Relaxed crystal structures

ZrTaC (C2/m), relaxed in r2SCAN:
{"group": "C2/m", "cell": {"a": 11.836, "b": 3.202, "c": 5.602, "beta": 119.68}, "sites": [["Zr", "4i", 0.121, 0, 0.288], ["Ta", "4i", 0.3681, 0, 0.2097], ["C", "4i", 0.2473, 0, 0.7614]]}

Hf3C2O (C2/m), relaxed in r2SCAN:
{"group": "C2/m", "cell": {"a": 10.889, "b": 3.255, "c": 9.24, "beta": 115.58}, "sites": [["Hf", "4i", 0.0076, 0, 0.2563], ["Hf", "4i", 0.3351, 0, 0.4245], ["Hf", "4i", 0.3453, 0, 0.9129], ["C", "2a", 0, 0, 0], ["C", "2c", 0, 0, 0.5], ["C", "4i", 0.3355, 0, 0.6691], ["O", "4i", 0.3287, 0, 0.1554]]}
